Relaxed structures: Pnma CaSnO3(001) on I-42d CuInSe2(110)

2 cells of CaSnO3(001) on 2 of CuInSe2(110), with [010] along [1-10]; the film is strained by +3.8% and +2.2% in the plane and −2.4% along its normal. The learned potential PET-MAD placed the film on the substrate, for up to three pairs of terminations. DFT then relaxed up to 6 Å on each side of the interface, with the rest of the substrate held and the rest of the film rigid, and the same atoms of each slab alone.

The interface (28 Ca, 22 Cu, 22 In, 84 O, 44 Se and 28 Sn atoms), relaxed in r2SCAN+rVV10:
228
Lattice="4.7131 6.689 0 -9.4933 6.689 0 0 0 53.76" pbc="T T F"
Se -6.941 7.616 6.83
Se 0.162 7.616 6.83
Se -2.388 4.078 6.997
Se -4.778 10.767 6.997
In -9.012 6.515 7.701
In -1.908 6.515 7.701
Cu -6.826 9.763 7.718
Cu 0.277 9.763 7.718
Cu -6.184 6.815 8.939
Cu 0.919 6.815 8.939
Se -5.91 4.343 9.042
Se 1.193 4.343 9.042
In -1.187 3.265 9.143
In -3.577 9.954 9.143
Se -3.761 7.378 9.274
Se 3.342 7.378 9.274
Se -7.209 7.451 11.043
Se -0.106 7.451 11.043
Cu -2.399 6.683 11.149
Cu 4.705 6.683 11.149
In -4.744 3.377 11.166
In 2.359 3.377 11.166
Se -2.302 4.273 11.3
Se -4.692 10.962 11.3
Se -1.115 0.937 13.091
Se -3.506 7.626 13.091
Cu -1.195 3.345 13.214
In -5.942 6.689 13.214
In 1.161 6.689 13.214
Cu -3.585 10.034 13.214
Se 1.099 4.08 13.338
Se -1.291 10.769 13.338
Se -2.453 4.08 15.136
Se -4.843 10.769 15.136
In 0 0 15.26
Cu -4.747 3.344 15.26
Cu 2.357 3.344 15.26
In -2.39 6.689 15.26
Se -7.057 7.626 15.383
Se 0.046 7.626 15.383
Se -5.862 4.282 17.182
Se 1.241 4.282 17.182
In -1.195 3.345 17.305
Cu -5.942 6.689 17.305
Cu 1.161 6.689 17.305
In -3.585 10.034 17.305
Se -3.648 7.424 17.429
Se 3.455 7.424 17.429
Se -7.199 7.424 19.228
Se -0.096 7.424 19.228
Cu 0 0 19.351
In -4.747 3.344 19.351
In 2.357 3.344 19.351
Cu -2.39 6.689 19.351
Se -2.31 4.282 19.475
Se -4.701 10.971 19.475
Se -1.115 0.937 21.273
Se -3.506 7.626 21.273
Cu -1.195 3.345 21.397
In -5.942 6.689 21.397
In 1.161 6.689 21.397
Cu -3.585 10.034 21.397
Se 1.099 4.08 21.52
Se -1.291 10.769 21.52
Se -2.464 4.057 23.293
Se -4.887 10.763 23.263
In -9.451 6.675 23.417
Cu -0.019 10.006 23.417
Cu 2.315 3.369 23.471
In -2.427 6.658 23.465
Se 0.001 7.623 23.559
Se -7.037 7.665 23.587
Se -5.884 4.389 25.236
In -3.501 9.985 25.314
In -1.169 3.242 25.402
Se 1.183 4.348 25.372
Cu 1.108 6.743 25.481
Cu -5.879 6.777 25.527
Se 3.422 7.36 25.541
Se -3.559 7.411 25.713
Cu 4.567 6.489 27.435
Cu -1.915 6.663 27.355
Se -4.805 10.696 27.414
In 2.093 3.131 27.451
Se -2.343 4.288 27.455
Se -7.302 7.219 27.51
In -5.054 3.691 27.571
Se 0.227 7.732 27.553
O 0.235 2.682 28.876
O -4.89 5.387 28.894
O 3.053 6.481 28.899
O -1.941 9.729 28.933
O -2.397 6.908 29.519
Ca -4.145 8.473 29.503
O -6.881 10.237 29.54
Ca -1.961 1.933 29.608
Ca -6.949 5.144 29.862
Ca 0.605 4.797 30.015
Sn -3.263 5.053 30.002
Sn -7.965 8.328 30.031
Sn -0.847 8.357 29.97
Sn -5.579 11.836 30.035
O -4.006 3.078 30.392
O -8.793 6.523 30.596
O -4.311 10.412 30.846
O -1.507 4.355 30.886
O -6.159 7.734 30.86
O 0.251 6.924 30.968
O 2.683 5.329 31.636
O 0.872 2.694 31.651
O -3.885 5.865 31.731
O -1.913 8.741 31.67
O -1.783 1.543 32.009
O -6.551 4.917 32.095
Ca -1.744 6.529 32.51
Ca -6.481 9.857 32.538
Sn -0.844 3.365 32.601
Sn -5.537 6.722 32.58
Sn 1.526 6.736 32.585
Sn -3.195 10.05 32.587
Ca -4.643 3.559 32.686
Ca 0.087 0.249 32.807
O 0.15 5.166 33.13
O -4.564 8.53 33.116
O -7.222 7.388 33.627
O -4.396 11.408 33.627
O -2.497 3.969 33.665
O 0.396 8.084 33.66
O -0.13 2.343 34.245
O -4.876 5.688 34.245
O 2.736 6.411 34.246
O -2.011 9.755 34.246
O -2.2 6.848 34.765
O -6.947 10.192 34.765
Ca -2.275 1.892 35.193
Ca -7.021 5.237 35.193
Sn -3.2 5.05 35.291
Sn -7.946 8.394 35.291
Sn -0.844 8.393 35.291
Sn -5.59 11.738 35.291
Ca 0.621 4.863 35.39
Ca -4.126 8.207 35.39
O -4.201 3.252 35.817
O -8.947 6.596 35.817
O -1.525 4.408 36.336
O 0.325 7.032 36.336
O -6.272 7.752 36.336
O -4.421 10.376 36.336
O 0.847 2.739 36.934
O 2.698 5.361 36.936
O -3.9 6.083 36.934
O -2.048 8.705 36.936
O -1.828 1.579 37.455
O -6.575 4.923 37.455
Ca -1.754 6.534 37.882
Ca -6.5 9.879 37.882
Sn -0.827 3.377 37.981
Sn -5.574 6.721 37.981
Sn 1.529 6.722 37.982
Sn -3.217 10.067 37.982
Ca 0.097 0.22 38.079
Ca -4.649 3.565 38.079
O 0.173 5.175 38.508
O -4.574 8.52 38.508
O -2.503 4.019 39.025
O -7.25 7.364 39.025
O 0.362 8.084 39.026
O -4.385 11.428 39.026
O -0.13 2.343 39.624
O -4.876 5.688 39.624
O 2.736 6.411 39.626
O -2.011 9.755 39.626
O -2.2 6.848 40.145
O -6.947 10.192 40.145
Ca -2.275 1.892 40.573
Ca -7.021 5.237 40.573
Sn -3.2 5.05 40.671
Sn -7.946 8.394 40.671
Sn -0.844 8.393 40.671
Sn -5.59 11.738 40.671
Ca 0.621 4.863 40.77
Ca -4.126 8.207 40.77
O -4.201 3.252 41.197
O -8.947 6.596 41.197
O -1.525 4.408 41.715
O 0.325 7.032 41.716
O -6.272 7.752 41.715
O -4.421 10.376 41.716
O 0.819 2.768 42.314
O 2.659 5.377 42.316
O -3.928 6.112 42.314
O -2.088 8.721 42.316
O -1.826 1.578 42.872
O -6.573 4.922 42.872
Ca -1.768 6.54 43.23
Ca -6.514 9.884 43.23
Ca 0.068 0.243 43.431
Sn -0.844 3.391 43.39
Ca -4.678 3.587 43.431
Sn -5.591 6.736 43.39
Sn 1.51 6.732 43.392
Sn -3.236 10.077 43.392
O 0.114 5.216 43.921
O -4.633 8.56 43.921
O -2.556 4.191 44.184
O -7.302 7.536 44.184
O 0.18 8.074 44.186
O -4.566 11.419 44.186
O -0.173 2.426 45.134
O -4.92 5.771 45.134
O 2.64 6.423 45.139
O -2.106 9.767 45.139
O 2.342 3.643 45.725
O -2.405 6.987 45.725
Sn -3.161 5.008 45.927
Sn -7.908 8.352 45.927
Sn -0.793 8.369 45.928
Sn -5.539 11.714 45.928
Ca 0.347 5.053 46.202
Ca -4.399 8.398 46.202
Ca -2.318 1.925 46.302
Ca -7.064 5.27 46.302
O -4.292 3.313 46.354
O -9.039 6.657 46.354
O -1.67 4.211 46.922
O 0.457 7.232 46.924
O -6.417 7.556 46.922
O -4.289 10.577 46.924

The strained slab of Pnma CaSnO3(001) alone (28 Ca, 84 O and 28 Sn atoms), relaxed in r2SCAN+rVV10:
140
Lattice="4.7131 6.689 0 -9.4933 6.689 0 0 0 32" pbc="T T F"
O -0.002 2.552 7.06
O -4.749 5.899 7.059
O 2.584 6.224 7.061
O -2.165 9.571 7.063
O -2.135 6.803 7.634
O -6.874 10.142 7.626
Ca 0.646 4.844 7.693
Ca -4.108 8.193 7.682
Ca -2.026 1.721 7.774
Ca -6.772 5.068 7.775
Sn -3.264 5.111 8.057
Sn -0.921 8.436 8.058
Sn -8.009 8.454 8.057
Sn -5.667 11.779 8.058
O -4.024 3.13 8.26
O -8.772 6.474 8.264
O -1.508 4.348 8.859
O 0.388 7.039 8.859
O -6.254 7.69 8.858
O -4.36 10.382 8.861
O 0.88 2.582 9.794
O 2.855 5.385 9.795
O -3.869 5.917 9.797
O -1.882 8.734 9.8
O -1.79 1.556 10.058
O -6.539 4.901 10.059
Ca -1.736 6.521 10.542
Ca -6.479 9.865 10.545
Sn -0.831 3.378 10.595
Sn -5.578 6.721 10.595
Sn 1.53 6.729 10.595
Sn -3.216 10.073 10.595
Ca 0.089 0.231 10.76
Ca -4.657 3.576 10.759
O 0.153 5.192 11.109
O -4.591 8.534 11.108
O -2.492 4.001 11.668
O -7.239 7.348 11.667
O 0.386 8.084 11.67
O -4.364 11.427 11.668
O -0.147 2.358 12.265
O -4.894 5.703 12.265
O 2.718 6.426 12.267
O -2.028 9.771 12.267
O -2.218 6.863 12.785
O -6.964 10.208 12.785
Ca -2.293 1.908 13.213
Ca -7.039 5.253 13.213
Sn -3.217 5.065 13.311
Sn -7.964 8.41 13.311
Sn -0.861 8.409 13.312
Sn -5.608 11.753 13.312
Ca 0.603 4.878 13.411
Ca -4.144 8.223 13.411
O -4.218 3.267 13.837
O -8.965 6.612 13.837
O -1.543 4.423 14.356
O 0.307 7.047 14.356
O -6.29 7.768 14.356
O -4.439 10.392 14.356
O 0.829 2.754 14.954
O 2.681 5.376 14.957
O -3.918 6.099 14.954
O -2.066 8.721 14.957
O -1.846 1.595 15.476
O -6.593 4.939 15.476
Ca -1.771 6.55 15.903
Ca -6.518 9.894 15.903
Sn -0.845 3.392 16.002
Sn -5.592 6.737 16.002
Sn 1.512 6.738 16.003
Sn -3.235 10.082 16.003
Ca 0.08 0.236 16.099
Ca -4.667 3.58 16.099
O 0.155 5.191 16.528
O -4.591 8.536 16.528
O -2.521 4.035 17.045
O -7.268 7.379 17.045
O 0.344 8.099 17.047
O -4.402 11.444 17.047
O -0.147 2.358 17.645
O -4.894 5.703 17.645
O 2.718 6.426 17.647
O -2.028 9.771 17.647
O -2.218 6.863 18.165
O -6.964 10.208 18.165
Ca -2.293 1.908 18.593
Ca -7.039 5.253 18.593
Sn -3.217 5.065 18.691
Sn -7.964 8.41 18.691
Sn -0.861 8.409 18.692
Sn -5.608 11.753 18.692
Ca 0.603 4.878 18.79
Ca -4.144 8.223 18.79
O -4.218 3.267 19.217
O -8.965 6.612 19.217
O -1.543 4.423 19.736
O 0.307 7.047 19.736
O -6.29 7.768 19.736
O -4.439 10.392 19.736
O 0.801 2.783 20.335
O 2.641 5.392 20.336
O -3.946 6.128 20.335
O -2.106 8.737 20.336
O -1.844 1.593 20.892
O -6.591 4.938 20.892
Ca -1.785 6.555 21.25
Ca -6.532 9.9 21.25
Sn -0.862 3.406 21.41
Sn 1.493 6.748 21.412
Sn -5.608 6.751 21.41
Sn -3.254 10.092 21.412
Ca 0.051 0.258 21.452
Ca -4.696 3.603 21.452
O 0.096 5.231 21.942
O -4.65 8.576 21.942
O -2.573 4.207 22.204
O -7.32 7.551 22.204
O 0.163 8.09 22.207
O -4.584 11.434 22.207
O -0.191 2.442 23.154
O -4.938 5.786 23.154
O 2.622 6.438 23.159
O -2.124 9.783 23.159
O 2.324 3.658 23.745
O -2.422 7.003 23.745
Sn -3.179 5.023 23.947
Sn -7.925 8.368 23.947
Sn -0.81 8.385 23.948
Sn -5.557 11.729 23.948
Ca 0.33 5.069 24.222
Ca -4.417 8.414 24.222
Ca -2.335 1.941 24.322
Ca -7.082 5.285 24.322
O -4.309 3.328 24.374
O -9.056 6.673 24.374
O -1.688 4.227 24.942
O 0.439 7.248 24.945
O -6.434 7.571 24.942
O -4.307 10.592 24.945
